Relaxed structures from a DFT study of these cases:
- a Si vacancy with added 2 H near the interface of HfO2/SiO2 on Si0.75Ge0.25(001) strained to Si
- a Si vacancy near the interface of HfO2/SiO2 on Si0.75Ge0.25(001) strained to Si

They can include metastable forms and reference structures, such as a clean host or a free molecule. Learned potentials proposed many of the starting structures, and made any amorphous part.

A periodic cell (Ge22H6Hf33O130Si99, charge +2), relaxed in r2SCAN:
290
Lattice="10.8885 0 0 0 10.8885 0 1.0626 -0.3853 38.1647" pbc="T T T"
O 2.843 2.76 0.119
Si 4.048 3.859 0.198
O 8.315 8.13 0.168
Si 9.478 9.265 0.174
Si 4.078 9.385 0.249
Si 1.589 1.744 0.303
Si 2.001 7.045 0.258
Si 7.506 1.794 0.448
Si 7.208 6.969 0.377
Si 9.151 3.566 0.453
Ge 2.831 0.047 1.53
Si 0.251 8.13 1.48
Si 8.516 0.049 1.618
Si 5.685 2.767 1.588
Si 3.068 5.5 1.626
Ge 5.589 8.174 1.622
Ge 8.307 5.37 1.725
Ge 0.059 2.747 1.761
Si 4.302 1.366 2.906
Si 9.813 6.78 2.926
Si 1.52 9.51 2.947
Ge 7.022 9.61 2.941
Ge 1.556 4.203 2.968
Si 6.914 4.076 3.116
Si 4.332 6.798 3.09
Si 9.76 1.283 3.161
Ge 2.935 2.726 4.34
Ge 8.407 8.15 4.331
Si 5.615 0.033 4.364
Si 8.341 2.701 4.42
Si 0.194 5.493 4.425
Si 2.908 8.19 4.357
Si 5.646 5.457 4.493
Si 0.257 10.828 4.45
Si 6.978 1.351 5.742
Si 1.561 6.841 5.736
Si 4.282 9.535 5.747
Si 1.59 1.352 5.77
Si 4.256 4.093 5.764
Si 9.726 4.086 5.76
Si 7.043 6.812 5.787
Si 9.745 9.504 5.755
Si 2.958 0.026 7.147
Ge 8.358 -0.019 7.135
Si 0.209 2.712 7.129
Ge 5.606 2.706 7.136
Si 5.66 8.167 7.133
Ge 2.897 5.46 7.16
Si 8.406 5.468 7.157
Ge 11.066 8.133 7.174
Si 9.756 1.352 8.499
Si 1.507 4.1 8.525
Ge 7.001 4.106 8.513
Si 4.302 6.814 8.525
Si 7.007 9.486 8.528
Ge 1.565 9.56 8.531
Si 4.287 1.349 8.558
Si 9.714 6.788 8.595
Si 5.678 -0.03 9.882
Si 11.037 -0.012 9.925
Ge 8.383 2.691 9.913
Si 2.909 2.752 9.875
Si 11.074 5.429 9.964
Si 5.649 5.457 9.951
Ge 2.957 8.165 9.961
Si 8.352 8.167 9.957
Si 1.539 1.385 11.158
Si 4.129 4.231 11.209
Si 7.033 1.273 11.269
Si 9.675 4.099 11.299
Si 1.538 6.81 11.318
Si 6.98 6.82 11.313
Si 4.37 9.546 11.286
Si 9.684 9.538 11.362
H 6.098 2.187 11.988
Ge 2.974 0.121 12.54
Ge 11.04 2.655 12.577
Ge 8.299 5.442 12.743
Si 2.961 5.548 12.743
Si 11.074 8.165 12.725
Si 8.319 -0.003 12.81
Ge 5.68 8.197 12.777
H 6.101 3.215 13.722
Ge 1.529 4.098 13.888
Si 1.641 9.592 13.884
Si 4.252 1.306 14.136
Si 9.744 1.335 14.093
Si 9.709 6.831 14.115
Si 4.243 6.921 14.206
Si 7.037 4.18 14.366
Ge 7.023 9.552 14.357
Si 0.537 0.181 15.321
Si 2.617 2.559 15.266
Si 10.938 5.237 15.303
Si 8.757 2.979 15.44
Si 3.236 8.765 15.393
Si 5.026 10.422 15.451
Si 5.83 5.824 15.56
O 1.557 1.398 15.707
Si 8.25 7.882 15.683
O 9.908 4.076 15.875
O 6.998 6.886 15.961
H 0.859 5.876 16.358
O 3.034 3.349 16.601
O 8.227 2.163 16.738
O 11.205 10.242 16.71
H 5.319 -0.04 16.847
O 2.454 8.627 16.841
O 5.062 5.484 16.941
O 8.931 8.12 17.141
Si 1.275 9.366 17.723
O 6.475 3.59 17.968
O 10.034 5.926 18.142
Si 7.842 2.742 18.218
Si 2.577 3.394 18.169
O 1.056 3.995 18.257
Si 5.31 4.665 18.318
Si 9.787 7.508 18.404
O 11.219 8.262 18.415
O 2.67 1.899 18.732
O 9.206 3.506 18.687
O 3.828 4.21 18.825
Si 10.492 4.519 18.848
O 1.986 10.278 18.836
O 7.372 1.562 19.18
O 5.971 5.564 19.475
Si 2.072 0.764 19.71
O 8.984 7.734 19.805
O 0.566 1.271 20.051
O 6.653 10.084 20.146
Si 7.514 0.557 20.437
O 10.723 4.79 20.402
O 9.12 0.288 20.549
O 2.942 0.577 21.042
Si 6.394 5.193 21.003
Si 10.375 1.041 21.213
O 7.834 4.526 21.249
Si 9.189 8.001 21.406
Hf 5.99 8.818 21.497
O 5.283 4.158 21.605
O 6.392 6.674 21.679
O 10.375 8.959 21.715
O 7.089 1.2 21.84
O 3.249 5.755 21.82
O 10.026 2.43 22.047
Hf 9.713 4.471 22.021
O 4.141 8.229 22.022
O 7.857 8.594 22.229
O 2.855 3.136 22.328
O 9.313 6.592 22.253
O 1.544 7.696 22.303
Si 3.884 4.365 22.36
O 11.007 0.278 22.495
Si 3.008 7.185 22.524
O 5.367 10.293 22.75
Hf 3.157 1.033 22.969
O 11.294 4.82 23.311
Hf 0.686 9.23 23.279
O 2.572 9.954 23.446
Hf 7.579 6.653 23.515
Hf 6.575 0.846 23.727
O 4.905 1.967 23.762
O 1.582 1.807 23.887
O 3.832 4.604 24.013
O 6.468 5.018 23.975
Hf 10.427 1.534 24.123
O 8.859 4.867 24.11
O 8.404 1.988 24.172
O 3.342 7.212 24.2
O 5.872 7.627 24.198
Hf 1.842 3.823 24.338
Hf 4.423 9.197 24.298
O 11.461 7.824 24.814
Hf 10.428 6.031 24.903
O 10.629 10.595 24.892
O 8.734 7.458 24.959
Hf 5.033 5.926 25.141
O 6.211 10.141 25.063
O 3.708 0.335 25.212
Hf 7.498 3.609 25.172
O 10.994 3.072 25.415
O 1.377 5.475 25.633
O 6.58 1.667 25.723
Hf 4.54 2.201 25.896
O 2.711 3.004 26.058
O 5.583 4.012 26.082
Hf 2.149 7.313 26.168
O 3.708 8.769 26.195
O 6.698 6.263 26.476
O 3.755 6.022 26.666
O 8.594 9.763 26.688
O 9.784 5.983 26.774
Hf 6.808 -0.26 26.93
Hf 10.512 10.414 26.945
O 1.445 0.77 27.006
Hf 8.29 7.582 26.952
O 1.268 9.111 27.026
O 7.99 3.749 27.066
Hf 3.008 10.47 27.063
O 9.915 1.448 27.185
Hf 0.926 2.708 27.311
O 4.683 0.874 27.515
O 6.493 8.792 27.717
Hf 6.5 4.905 28.045
O 1.932 6.891 28.229
O 9.963 7.931 28.187
O 7.26 1.116 28.359
O 10.381 3.9 28.365
Hf 8.866 2.483 28.531
O 2.232 3.776 28.477
O 4.895 3.642 28.593
Hf 3.364 5.46 28.641
O 8.011 6.158 28.708
Hf 9.943 5.841 28.907
O 5.212 6.366 29.005
O 2.756 9.706 29.02
O 10.609 10.323 29.03
Hf 0.823 8.501 29.13
Hf 5.589 1.866 29.354
O 0.914 1.852 29.506
Hf 5.76 8.303 29.543
O 7.284 3.455 29.559
O 5.397 10.453 29.807
O 3.724 1.487 30.06
O 11.057 6.925 30.279
O 9.263 1.868 30.434
Hf 2.349 2.949 30.35
O 2.9 5.098 30.535
O 7.375 8.18 30.526
Hf 10.887 0.476 30.735
Hf 3.597 10.34 30.666
O 9.521 4.65 30.897
O 4.392 8.444 31.046
O 0.912 9.348 31.041
O 5.844 2.481 31.394
Hf 7.916 3.223 31.54
O 1.938 0.842 31.76
O 1.045 3.675 31.804
Si 10.566 4.488 32.106
Si 7.697 8.391 32.092
O 3.49 3.363 32.228
O 7.064 4.91 32.228
Hf 11.148 7.849 32.275
O 9.87 0.074 32.432
O 2.377 7.197 32.417
O 9.156 7.834 32.379
O 7.441 9.94 32.458
Hf 2.499 5.169 32.594
Si 4.82 2.583 32.66
O 7.797 1.697 32.803
O 11.218 5.796 32.782
O 6.485 7.576 32.912
O 3.209 9.822 32.859
Si 8.395 0.229 33.062
Si 2.742 0.458 33.14
O 4.252 1.109 33.065
O 4.71 5.924 33.094
Hf 4.044 7.935 33.098
O 9.751 3.565 33.212
Si 6.358 5.923 33.23
O 5.43 3.308 33.997
O 11.203 8.695 34.086
O 1.917 0.761 34.465
O 2.417 5.159 34.571
O 8.252 0.035 34.694
O 7.17 5.821 34.653
Si 9.967 3.413 34.859
O 3.408 7.583 34.977
O 11.493 2.869 35.224
O 8.787 2.483 35.433
O 9.627 4.887 35.425
O 9.254 7.447 35.413
O 3.477 2.526 35.508
Si 5.103 2.779 35.508
Si 10.758 8.108 35.5
Si 1.943 1.95 35.565
Si 8.479 6.036 35.588
Si 2.429 6.418 35.571
Si 7.794 1.216 35.684
O 6.183 1.552 35.674
O 11.818 6.957 35.91
O 5.435 3.775 36.775
O 10.802 9.193 36.76
O 1.842 1.261 37.044
O 2.847 5.833 37.052
O 7.866 5.961 37.106
O 8.107 0.737 37.2
H 5.796 9.575 37.214
H 10.745 3.652 37.329
O 4.026 7.898 37.972

A periodic cell (Ge22H6Hf33O130Si99), relaxed in r2SCAN:
290
Lattice="10.8885 0 0 0 10.8885 0 1.0626 -0.3853 38.1647" pbc="T T T"
O 2.894 2.762 0.09
O 8.363 8.132 0.137
Si 4.097 3.864 0.229
Si 9.523 9.272 0.207
Si 1.641 1.75 0.337
Si 2.049 7.063 0.296
Si 4.126 9.39 0.29
Si 7.251 6.982 0.411
Si 7.552 1.801 0.489
Si 9.196 3.572 0.492
Si 0.299 8.144 1.507
Ge 2.883 0.058 1.551
Si 8.567 0.055 1.644
Si 5.734 2.775 1.615
Si 3.119 5.511 1.645
Ge 5.642 8.184 1.646
Ge 8.357 5.391 1.739
Ge 0.119 2.758 1.777
Si 4.353 1.377 2.948
Ge 1.613 4.213 3.01
Si 9.866 6.79 2.968
Si 1.58 9.521 2.982
Ge 7.076 9.618 2.983
Si 6.983 4.084 3.144
Si 4.39 6.805 3.121
Si 9.824 1.292 3.187
Si 5.677 0.05 4.39
Ge 2.992 2.739 4.369
Si 2.973 8.203 4.389
Ge 8.462 8.16 4.355
Si 0.323 -0.043 4.48
Si 8.422 2.72 4.452
Si 0.262 5.513 4.451
Si 5.707 5.458 4.514
Si 1.656 1.368 5.818
Si 7.041 1.382 5.771
Si 4.316 4.105 5.803
Si 9.824 4.096 5.819
Si 7.104 6.808 5.812
Si 1.628 6.854 5.777
Si 9.805 9.52 5.779
Si 4.347 9.557 5.788
Ge 8.437 0.02 7.138
Si 5.721 8.164 7.146
Si 3.027 0.056 7.197
Si 0.331 2.745 7.212
Ge 5.666 2.721 7.17
Ge 2.968 5.479 7.193
Si 8.469 5.47 7.186
Ge 0.241 8.152 7.187
Si 9.826 1.385 8.536
Si 7.089 9.497 8.499
Si 4.355 1.382 8.633
Ge 7.045 4.133 8.563
Si 4.366 6.832 8.565
Si 9.795 6.787 8.61
Ge 1.622 9.575 8.563
Si 1.691 4.097 8.654
Si 5.741 -0.072 9.855
Si 11.133 0.043 9.947
Ge 8.416 2.694 9.938
Si 8.45 8.22 9.923
Si 11.152 5.43 9.978
Si 5.706 5.513 9.984
Ge 3 8.175 9.984
Si 3.167 2.839 10.093
Si 1.654 1.434 11.198
Si 7.072 1.213 11.256
Si 9.723 4.114 11.299
Si 7.051 6.915 11.263
Si 4.417 9.561 11.307
Si 1.597 6.803 11.353
Si 9.76 9.572 11.355
Si 4.59 4.247 11.626
H 6.069 2.051 11.953
Ge 3.059 0.132 12.573
Ge 11.054 2.641 12.569
Ge 8.323 5.508 12.657
Si 11.137 8.209 12.704
Si 8.321 -0.063 12.81
Si 2.986 5.543 12.782
Ge 5.677 8.171 12.776
Si 6.676 4.164 13.813
H 5.357 2.135 13.9
Ge 1.528 4.068 13.921
Si 1.649 9.661 13.91
Si 9.718 6.897 14.047
Si 9.683 1.332 14.066
Si 4.182 6.947 14.247
Si 4.241 1.238 14.341
Ge 6.98 9.514 14.389
Si 8.427 3.002 15.133
Si 10.768 5.183 15.176
Si 0.461 0.208 15.328
Si 2.557 2.502 15.315
Si 5.81 5.737 15.403
Si 3.188 8.758 15.424
O 9.52 4.159 15.586
Si 8.212 7.819 15.627
Si 5.014 10.316 15.583
O 1.427 1.432 15.83
O 7.061 6.69 15.864
H 0.564 5.698 16.375
O 7.849 2.357 16.525
O 2.998 3.342 16.626
O 11.105 10.216 16.697
O 5.167 5.278 16.835
O 2.367 8.587 16.866
H 5.317 10.651 17.003
O 8.833 8.073 17.132
Si 1.186 9.355 17.697
Si 7.751 2.701 18.108
Si 2.517 3.426 18.163
O 0.98 3.984 18.232
O 9.94 5.913 18.189
O 6.334 3.458 18.301
Si 5.247 4.652 18.311
Si 9.702 7.502 18.385
O 11.127 8.269 18.43
O 9.148 3.447 18.529
O 2.634 1.952 18.795
O 3.728 4.312 18.815
Si 10.403 4.473 18.79
O 1.9 10.298 18.803
O 7.528 1.376 18.991
O 5.885 5.637 19.438
Si 2.003 0.771 19.681
O 8.917 7.746 19.811
O 11.383 1.271 20.043
O 6.628 10.049 20.114
Si 7.496 0.528 20.36
O 10.621 4.67 20.366
O 9.075 0.223 20.649
Si 6.345 5.198 20.939
O 2.862 0.552 21.028
Si 10.341 1.017 21.227
O 7.784 4.525 21.206
Si 9.144 7.988 21.402
Hf 5.966 8.785 21.451
O 5.243 4.162 21.566
O 6.991 1.238 21.72
O 6.354 6.656 21.674
O 3.207 5.749 21.817
O 10.326 8.937 21.758
Hf 9.651 4.444 21.999
O 4.12 8.218 22.048
O 9.987 2.401 22.07
O 9.272 6.569 22.241
O 7.81 8.575 22.233
O 2.815 3.132 22.309
Si 3.852 4.357 22.334
O 1.518 7.691 22.305
O 11.02 0.27 22.498
Si 2.979 7.175 22.529
O 5.363 10.267 22.708
Hf 3.104 1.022 22.931
O 11.251 4.803 23.294
Hf 0.662 9.224 23.285
O 2.556 9.944 23.444
Hf 7.54 6.629 23.502
Hf 6.545 0.854 23.634
O 4.863 1.944 23.715
O 1.557 1.807 23.887
O 3.809 4.585 23.995
O 6.433 4.991 23.972
Hf 10.404 1.529 24.121
O 8.372 1.968 24.136
O 8.821 4.853 24.112
O 3.313 7.192 24.202
O 5.845 7.601 24.213
Hf 1.811 3.822 24.319
Hf 4.414 9.186 24.273
O 11.432 7.818 24.818
Hf 10.399 6.022 24.885
O 8.704 7.443 24.945
O 10.612 10.59 24.893
O 6.2 10.151 25.014
Hf 5.004 5.904 25.14
O 3.689 0.324 25.207
Hf 7.465 3.591 25.168
O 10.97 3.065 25.413
O 1.352 5.47 25.613
O 6.546 1.664 25.67
Hf 4.51 2.182 25.858
O 2.687 3.003 26.045
O 5.554 3.996 26.089
Hf 2.13 7.306 26.162
O 3.691 8.762 26.177
O 6.679 6.254 26.476
O 3.73 6.011 26.664
O 8.582 9.758 26.669
O 9.768 5.984 26.764
Hf 6.799 -0.251 26.881
Hf 8.276 7.575 26.938
Hf 10.501 10.405 26.947
O 1.436 0.764 27.006
O 1.261 9.108 27.023
O 7.97 3.741 27.056
Hf 3.001 10.461 27.057
O 9.905 1.439 27.181
Hf 0.922 2.705 27.309
O 4.668 0.885 27.497
O 6.469 8.815 27.698
Hf 6.491 4.905 28.05
O 1.919 6.89 28.224
O 9.954 7.937 28.173
O 7.243 1.124 28.322
O 10.369 3.9 28.352
Hf 8.857 2.48 28.526
O 2.225 3.782 28.472
O 4.888 3.665 28.626
Hf 3.362 5.465 28.65
O 8.006 6.16 28.706
Hf 9.94 5.843 28.903
O 5.207 6.386 28.997
O 2.759 9.705 29.018
O 10.605 10.323 29.031
Hf 0.818 8.5 29.131
Hf 5.583 1.866 29.354
O 0.914 1.859 29.506
Hf 5.756 8.326 29.538
O 7.288 3.457 29.556
O 5.395 10.477 29.812
O 3.716 1.494 30.049
O 11.051 6.927 30.268
O 9.261 1.861 30.42
Hf 2.35 2.961 30.353
O 2.889 5.104 30.537
O 7.374 8.204 30.517
Hf 10.891 0.48 30.739
Hf 3.589 10.349 30.673
O 9.535 4.647 30.895
O 4.396 8.46 31.04
O 0.918 9.349 31.039
O 5.849 2.484 31.391
Hf 7.922 3.228 31.546
O 1.941 0.843 31.761
O 1.054 3.672 31.813
Si 10.574 4.488 32.113
Si 7.707 8.399 32.087
O 3.506 3.372 32.222
O 7.074 4.915 32.23
Hf 11.162 7.856 32.296
O 9.879 0.084 32.433
O 2.392 7.198 32.416
O 9.169 7.84 32.354
O 7.458 9.945 32.466
Hf 2.511 5.17 32.617
Si 4.833 2.587 32.669
O 7.807 1.698 32.79
O 11.232 5.801 32.776
O 6.5 7.58 32.905
O 3.208 9.825 32.855
O 4.258 1.106 33.041
Si 8.407 0.236 33.078
Si 2.746 0.463 33.148
O 4.728 5.932 33.098
Hf 4.054 7.939 33.111
O 9.761 3.571 33.218
Si 6.378 5.928 33.245
O 5.449 3.302 34.001
O 11.205 8.705 34.089
O 1.933 0.77 34.473
O 2.443 5.179 34.58
O 8.269 0.05 34.702
O 7.194 5.833 34.658
Si 9.989 3.421 34.878
O 3.421 7.595 34.971
O 11.518 2.873 35.217
O 8.801 2.491 35.42
O 9.646 4.901 35.42
O 9.271 7.459 35.401
O 3.501 2.535 35.487
Si 5.129 2.786 35.532
Si 10.771 8.125 35.523
Si 1.97 1.953 35.592
Si 8.499 6.05 35.616
Si 2.45 6.431 35.601
Si 7.819 1.223 35.717
O 6.207 1.552 35.672
O 11.831 6.958 35.886
O 5.473 3.782 36.782
O 10.842 9.201 36.771
O 1.887 1.266 37.058
O 2.873 5.864 37.069
O 7.895 5.978 37.123
O 8.152 0.756 37.219
H 10.762 3.628 37.342
H 5.847 9.577 37.251
O 4.078 7.905 37.973

A periodic cell (Ge22H6Hf33O130Si99), relaxed in r2SCAN:
290
Lattice="10.8885 0 0 0 10.8885 0 1.0626 -0.3853 38.1647" pbc="T T T"
O 2.839 2.826 0.086
O 8.309 8.193 0.128
Si 4.05 3.917 0.22
Si 9.479 9.324 0.196
Si 1.597 1.801 0.336
Si 2.004 7.114 0.299
Si 4.072 9.448 0.29
Si 7.208 7.033 0.402
Si 7.507 1.859 0.497
Si 9.149 3.63 0.493
Si 0.247 8.2 1.504
Ge 2.834 0.118 1.556
Si 8.524 0.108 1.641
Si 5.679 2.842 1.614
Si 3.08 5.566 1.643
Ge 5.594 8.238 1.635
Ge 8.311 5.451 1.74
Ge 0.073 2.813 1.772
Si 4.301 1.444 2.948
Ge 1.564 4.273 3.002
Si 9.811 6.857 2.97
Si 1.519 9.588 2.981
Ge 7.024 9.676 2.976
Si 6.912 4.168 3.142
Si 4.338 6.871 3.12
Si 9.769 1.357 3.185
Si 5.621 0.111 4.383
Ge 2.94 2.804 4.371
Si 8.336 2.779 4.426
Si 0.206 5.573 4.438
Ge 8.408 8.229 4.363
Si 2.915 8.269 4.378
Si 0.264 0.025 4.488
Si 5.661 5.558 4.537
Si 1.596 1.438 5.824
Si 6.983 1.433 5.772
Si 4.276 4.172 5.794
Si 9.717 4.168 5.767
Si 1.57 6.921 5.76
Si 4.285 9.629 5.777
Si 9.745 9.588 5.794
Si 7.042 6.931 5.862
Si 11.067 2.804 7.144
Si 2.978 0.111 7.197
Ge 8.363 0.073 7.171
Ge 5.617 2.777 7.166
Si 8.41 5.543 7.181
Ge 2.924 5.556 7.156
Ge 11.076 8.215 7.187
Si 5.668 8.333 7.21
Si 1.511 4.184 8.493
Si 4.33 6.917 8.531
Si 4.308 1.437 8.631
Si 9.753 1.428 8.556
Ge 7.016 4.174 8.555
Si 9.712 6.879 8.611
Ge 1.574 9.63 8.567
Si 7.002 9.696 8.664
Si 2.862 2.843 9.833
Si 11.131 5.539 9.927
Si 5.637 5.555 9.909
Si 11.045 0.054 9.959
Ge 8.385 2.773 9.993
Ge 2.999 8.26 9.976
Si 8.342 8.257 9.97
Si 5.74 0.259 10.128
Si 1.586 1.428 11.184
Si 4.184 4.231 11.185
Si 9.787 4.177 11.255
Si 1.573 6.889 11.329
Si 6.998 6.859 11.302
Si 4.426 9.628 11.326
Si 9.669 9.604 11.388
Si 7.102 1.645 11.687
H 4.976 3.251 11.971
Ge 3.007 0.126 12.572
Ge 11.047 2.663 12.569
Ge 8.379 5.474 12.65
Si 2.94 5.54 12.694
Si 11.096 8.23 12.703
Ge 5.67 8.176 12.781
Si 8.319 0.002 12.909
H 5.401 1.965 13.794
Si 7.084 3.831 13.826
Ge 1.6 4.029 13.901
Si 1.705 9.565 13.91
Si 9.821 1.277 14.126
Si 9.792 6.821 14.059
Si 4.259 6.802 14.19
Si 4.271 1.15 14.321
Ge 7.011 9.447 14.422
Si 10.956 5.188 15.242
Si 0.58 0.129 15.334
Si 2.635 2.456 15.296
Si 8.738 2.973 15.281
Si 5.899 5.492 15.301
Si 3.247 8.613 15.41
Si 8.243 7.688 15.601
Si 5.029 10.221 15.582
O 7.143 6.48 15.714
O 1.532 1.367 15.825
O 9.834 4.1 15.803
H 0.805 5.812 16.361
O 8.067 2.294 16.611
O 3.033 3.313 16.607
O 11.169 10.175 16.714
O 5.278 5.103 16.767
O 2.399 8.501 16.847
H 5.274 10.577 17.009
O 8.809 7.935 17.132
Si 1.234 9.28 17.694
Si 7.869 2.631 18.177
Si 2.586 3.357 18.155
O 10.005 5.839 18.186
O 6.443 3.38 18.32
O 1.063 3.938 18.27
Si 5.341 4.555 18.281
Si 9.728 7.422 18.378
O 11.143 8.208 18.403
O 9.241 3.377 18.665
O 2.683 1.869 18.76
O 3.824 4.216 18.792
Si 10.49 4.427 18.833
O 1.957 10.208 18.812
O 7.595 1.295 19.019
O 5.946 5.576 19.399
Si 2.052 0.7 19.666
O 8.96 7.679 19.812
O 11.429 1.201 20.023
O 6.67 9.986 20.128
Si 7.548 0.455 20.386
O 10.713 4.683 20.402
O 9.125 0.153 20.679
Si 6.38 5.157 20.916
O 2.906 0.508 21.02
Si 10.394 0.967 21.219
O 7.82 4.491 21.203
Si 9.179 7.941 21.401
Hf 5.99 8.737 21.466
O 5.271 4.13 21.551
O 7.036 1.18 21.734
O 6.377 6.614 21.652
O 3.232 5.712 21.817
O 10.352 8.899 21.763
Hf 9.689 4.405 21.995
O 4.135 8.182 22.037
O 10.032 2.358 22.05
O 9.308 6.527 22.249
O 7.842 8.521 22.232
O 2.846 3.094 22.297
Si 3.882 4.319 22.327
O 1.538 7.651 22.311
O 11.085 0.238 22.494
Si 3.002 7.138 22.528
O 5.388 10.229 22.715
Hf 3.128 0.989 22.925
O 11.275 4.766 23.302
Hf 0.69 9.189 23.286
O 2.584 9.908 23.446
Hf 7.566 6.59 23.492
Hf 6.57 0.817 23.643
O 4.888 1.909 23.709
O 1.59 1.784 23.892
O 3.838 4.546 23.99
O 6.455 4.959 23.973
Hf 10.434 1.502 24.111
O 8.401 1.941 24.134
O 8.845 4.819 24.11
O 3.337 7.158 24.202
O 5.866 7.57 24.19
Hf 1.838 3.795 24.324
Hf 4.434 9.156 24.276
O 11.451 7.79 24.823
Hf 10.419 5.994 24.884
O 8.718 7.412 24.939
O 10.629 10.568 24.89
O 6.213 10.121 25.026
Hf 5.023 5.878 25.136
O 3.704 0.302 25.207
Hf 7.489 3.561 25.166
O 10.99 3.033 25.413
O 1.369 5.443 25.618
O 6.569 1.639 25.67
Hf 4.527 2.161 25.85
O 2.708 2.981 26.054
O 5.574 3.972 26.09
Hf 2.147 7.282 26.167
O 3.705 8.739 26.178
O 6.686 6.244 26.474
O 3.749 5.987 26.664
O 8.595 9.739 26.666
O 9.782 5.966 26.762
Hf 6.815 -0.266 26.889
Hf 8.29 7.556 26.932
Hf 10.513 10.389 26.946
O 1.447 0.746 27.008
O 1.275 9.092 27.021
O 7.984 3.728 27.056
Hf 3.013 10.444 27.052
O 9.914 1.421 27.188
Hf 0.933 2.687 27.313
O 4.678 0.876 27.497
O 6.479 8.803 27.704
Hf 6.501 4.894 28.046
O 1.934 6.875 28.225
O 9.969 7.923 28.165
O 7.25 1.113 28.329
O 10.379 3.887 28.353
Hf 8.866 2.469 28.527
O 2.232 3.768 28.477
O 4.894 3.663 28.628
Hf 3.377 5.447 28.654
O 8.018 6.151 28.7
Hf 9.951 5.832 28.901
O 5.219 6.378 29.002
O 2.768 9.694 29.017
O 10.611 10.309 29.031
Hf 0.829 8.489 29.13
Hf 5.586 1.858 29.354
O 0.915 1.846 29.506
Hf 5.757 8.32 29.539
O 7.292 3.447 29.554
O 5.396 10.476 29.816
O 3.717 1.491 30.05
O 11.057 6.922 30.268
O 9.265 1.856 30.425
Hf 2.345 2.953 30.359
O 2.887 5.099 30.539
O 7.377 8.21 30.518
Hf 10.889 0.471 30.74
Hf 3.589 10.347 30.673
O 9.533 4.648 30.888
O 4.395 8.459 31.042
O 0.922 9.346 31.039
O 5.844 2.487 31.391
Hf 7.92 3.229 31.545
O 1.939 0.845 31.761
O 1.047 3.671 31.816
Si 10.569 4.491 32.11
Si 7.705 8.398 32.089
O 3.497 3.37 32.226
O 7.067 4.915 32.225
Hf 11.159 7.856 32.294
O 9.876 0.083 32.439
O 2.387 7.2 32.415
O 9.166 7.833 32.352
O 7.458 9.942 32.481
Hf 2.506 5.172 32.62
Si 4.828 2.59 32.668
O 7.801 1.698 32.787
O 11.227 5.802 32.775
O 6.493 7.579 32.898
O 3.205 9.829 32.856
O 4.255 1.11 33.047
Si 8.403 0.239 33.086
Si 2.742 0.468 33.149
O 4.718 5.933 33.097
Hf 4.049 7.942 33.11
O 9.744 3.584 33.213
Si 6.369 5.928 33.239
O 5.437 3.317 33.997
O 11.193 8.721 34.08
O 1.922 0.782 34.469
O 2.429 5.197 34.585
O 8.256 0.069 34.713
O 7.182 5.839 34.653
Si 9.97 3.441 34.873
O 3.411 7.61 34.97
O 11.497 2.889 35.209
O 8.777 2.516 35.416
O 9.632 4.922 35.415
O 9.254 7.479 35.392
O 3.48 2.552 35.48
Si 5.107 2.808 35.528
Si 10.753 8.149 35.516
Si 1.949 1.97 35.584
Si 8.484 6.07 35.611
Si 2.433 6.454 35.601
Si 7.797 1.249 35.719
O 6.184 1.574 35.673
O 11.814 6.986 35.884
O 5.441 3.815 36.772
O 10.813 9.233 36.759
O 1.855 1.294 37.054
O 2.848 5.899 37.077
O 7.874 6.009 37.116
O 8.119 0.801 37.229
H 5.785 9.64 37.249
H 10.711 3.681 37.34
O 4.019 7.967 37.975
